Relaxed structures: I41/amd YSi2(001) on F-43m CdTe(110)

6 cells of YSi2(001) on 3 of CdTe(110), with [010] along [1-1-2]; the film is strained by +1.1% and −4.7% in the plane and +2.6% along its normal. The learned potential PET-MAD placed the film on the substrate, for up to three pairs of terminations. DFT then relaxed up to 6 Å on each side of the interface, with the rest of the substrate held and the rest of the film rigid, and the same atoms of each slab alone.

The interface (30 Cd, 48 Si, 30 Te and 24 Y atoms), relaxed in r2SCAN+rVV10:
132
Lattice="4.6152 6.5269 0 -9.2304 6.5269 0 0 0 50.4" pbc="T T F"
Te -4.618 5.041 6.908
Te -0.002 5.041 6.908
Te -4.618 11.568 6.908
Cd -2.311 3.733 7.714
Cd 2.304 3.733 7.714
Cd -2.311 10.26 7.714
Cd -4.616 6.459 9.328
Cd -0.001 6.459 9.328
Cd -4.616 12.986 9.328
Te -6.926 8.105 9.456
Te -2.31 8.105 9.456
Te 2.305 8.106 9.456
Cd -2.308 3.264 11.718
Cd 2.308 3.264 11.718
Te -4.615 4.895 11.718
Te 0 4.895 11.718
Cd -2.308 9.79 11.718
Te -4.615 11.422 11.718
Cd 0 0 14.026
Te -2.308 1.632 14.026
Cd -4.615 6.527 14.026
Cd 0 6.527 14.026
Te -6.923 8.159 14.026
Te -2.308 8.159 14.026
Cd -2.308 3.264 16.334
Cd 2.308 3.264 16.334
Te -4.615 4.895 16.334
Te 0 4.895 16.334
Cd -2.308 9.79 16.334
Te -4.615 11.422 16.334
Cd 0 0 18.641
Te -2.308 1.632 18.641
Cd -4.615 6.527 18.641
Cd 0 6.527 18.641
Te -6.923 8.159 18.641
Te -2.308 8.159 18.641
Cd -2.308 3.264 20.949
Cd 2.308 3.263 20.949
Te -4.615 4.895 20.949
Te 0 4.895 20.949
Cd -2.308 9.79 20.949
Te -4.615 11.422 20.949
Cd 0 0 23.256
Te -2.308 1.632 23.256
Cd -4.615 6.527 23.256
Cd 0 6.527 23.256
Te -6.923 8.159 23.256
Te -2.308 8.159 23.256
Te -4.63 11.325 25.43
Cd 2.208 3.374 25.451
Cd -2.256 9.852 25.48
Cd -2.216 3.268 25.553
Te -4.561 4.87 25.581
Te -0.014 5.013 25.688
Te -7.022 7.982 27.507
Cd 4.454 6.397 27.694
Te -2.306 8.11 27.677
Te -2.305 1.671 27.853
Cd -4.556 6.473 27.883
Cd -0.133 6.379 28.232
Si -7.453 8.746 30.021
Si -4.899 11.846 30.006
Si -1.839 4.8 30.154
Si -5.431 7.263 30.279
Si 0.584 8.111 30.341
Si -2.909 10.572 30.251
Y -2.332 7.696 30.733
Y -1.262 2.06 30.947
Y -4.591 4.292 31.394
Y 0.87 5.305 31.403
Y -5.338 9.704 31.845
Y -7.602 6.457 31.953
Si 3.523 5.958 32.27
Si -1.83 4.866 32.489
Si 1.181 2.647 32.618
Si -4.841 7.019 32.614
Si -2.653 10.21 32.638
Si 0.435 8.033 32.659
Si -0.382 3.724 33.936
Si -3.353 5.868 33.944
Si 2.057 6.936 33.936
Si -6.473 8.082 34.024
Si -1.128 9.117 33.978
Si -4.298 11.397 33.957
Y 0.037 1.013 35.242
Y -3.039 3.158 35.151
Y 2.332 4.261 35.213
Y -6.118 5.34 35.16
Y -0.721 6.428 35.162
Y -3.812 8.624 35.219
Si -0.351 3.715 36.379
Si -3.428 5.891 36.379
Si 1.957 6.978 36.379
Si -6.505 8.066 36.379
Si -1.12 9.154 36.379
Si -4.197 11.33 36.379
Si -1.504 2.084 37.615
Si -4.58 4.259 37.615
Si 0.804 5.347 37.615
Si -7.657 6.435 37.615
Si -2.273 7.523 37.615
Si -5.35 9.698 37.615
Y 1.189 2.626 38.784
Y -1.888 4.802 38.784
Y 3.496 5.89 38.784
Y -4.965 6.977 38.784
Y 0.419 8.065 38.784
Y -2.657 10.241 38.784
Si -1.505 2.082 39.953
Si -4.581 4.257 39.953
Si 0.803 5.345 39.953
Si -7.658 6.433 39.953
Si -2.274 7.521 39.953
Si -5.351 9.696 39.953
Si 0.039 1.002 41.294
Si -3.038 3.178 41.294
Si 2.346 4.266 41.294
Si -6.115 5.354 41.294
Si -0.731 6.441 41.294
Si -3.807 8.617 41.294
Y -0.349 3.721 42.442
Y -3.426 5.897 42.442
Y 1.959 6.985 42.442
Y -6.503 8.073 42.442
Y -1.118 9.161 42.442
Y -4.195 11.336 42.442
Si 0.032 1.001 43.594
Si -3.045 3.177 43.594
Si 2.339 4.264 43.594
Si -6.122 5.352 43.594
Si -0.737 6.44 43.594
Si -3.814 8.616 43.594

The strained slab of I41/amd YSi2(001) alone (48 Si and 24 Y atoms), relaxed in r2SCAN+rVV10:
72
Lattice="4.6152 6.5269 0 -9.2304 6.5269 0 0 0 26.88" pbc="T T F"
Si 1.201 2.623 6.792
Si -1.876 4.799 6.792
Si 3.508 5.887 6.792
Si -4.953 6.974 6.792
Si 0.432 8.062 6.792
Si -2.645 10.238 6.792
Y -1.491 2.079 7.952
Y -4.568 4.255 7.952
Y 0.816 5.343 7.952
Y -7.645 6.43 7.952
Y -2.26 7.518 7.952
Y -5.337 9.694 7.952
Si 1.201 2.623 9.083
Si -1.875 4.799 9.083
Si 3.509 5.887 9.083
Si -4.952 6.975 9.083
Si 0.432 8.063 9.083
Si -2.645 10.238 9.083
Si -0.338 3.71 10.439
Si -3.414 5.886 10.439
Si 1.97 6.974 10.439
Si -6.491 8.061 10.439
Si -1.107 9.149 10.439
Si -4.184 11.325 10.439
Y 0.047 0.99 11.619
Y -3.03 3.166 11.619
Y 2.355 4.254 11.619
Y -6.106 5.342 11.619
Y -0.722 6.429 11.619
Y -3.799 8.605 11.619
Si -0.337 3.71 12.816
Si -3.414 5.886 12.816
Si 1.97 6.973 12.816
Si -6.491 8.061 12.816
Si -1.107 9.149 12.816
Si -4.183 11.325 12.816
Si -1.49 2.079 14.052
Si -4.567 4.254 14.052
Si 0.818 5.342 14.052
Si -7.644 6.43 14.052
Si -2.259 7.518 14.052
Si -5.336 9.693 14.052
Y 1.202 2.621 15.221
Y -1.875 4.797 15.221
Y 3.51 5.885 15.221
Y -4.951 6.972 15.221
Y 0.433 8.06 15.221
Y -2.644 10.236 15.221
Si -1.491 2.077 16.39
Si -4.568 4.252 16.39
Si 0.817 5.34 16.39
Si -7.645 6.428 16.39
Si -2.26 7.516 16.39
Si -5.337 9.691 16.39
Si 0.052 0.997 17.731
Si -3.025 3.173 17.731
Si 2.36 4.261 17.731
Si -6.101 5.349 17.731
Si -0.717 6.437 17.731
Si -3.794 8.612 17.731
Y -0.335 3.717 18.879
Y -3.412 5.892 18.879
Y 1.972 6.98 18.879
Y -6.489 8.068 18.879
Y -1.105 9.156 18.879
Y -4.181 11.331 18.879
Si 0.045 0.996 20.031
Si -3.031 3.172 20.031
Si 2.353 4.26 20.031
Si -6.108 5.347 20.031
Si -0.724 6.435 20.031
Si -3.801 8.611 20.031
